Relaxed structures: bilayer ScAgP2Se6

The layers stand free in vacuum.

One layer alone (1 Ag, 2 P, 1 Sc and 6 Se atoms), relaxed in r2SCAN+rVV10:
10
Lattice="6.4613 0 0 -3.2307 5.5957 0 0 0 25.92" pbc="T T F"
Se 2.067 0.121 14.571
Se 5.323 1.729 14.571
Se 2.302 3.745 14.571
P 3.231 1.865 15.208
Sc 0 0 16.322
Ag 0 3.73 16.331
P 3.231 1.865 17.442
Se 4.399 0.124 18.08
Se 1.139 1.724 18.08
Se 4.154 3.747 18.08
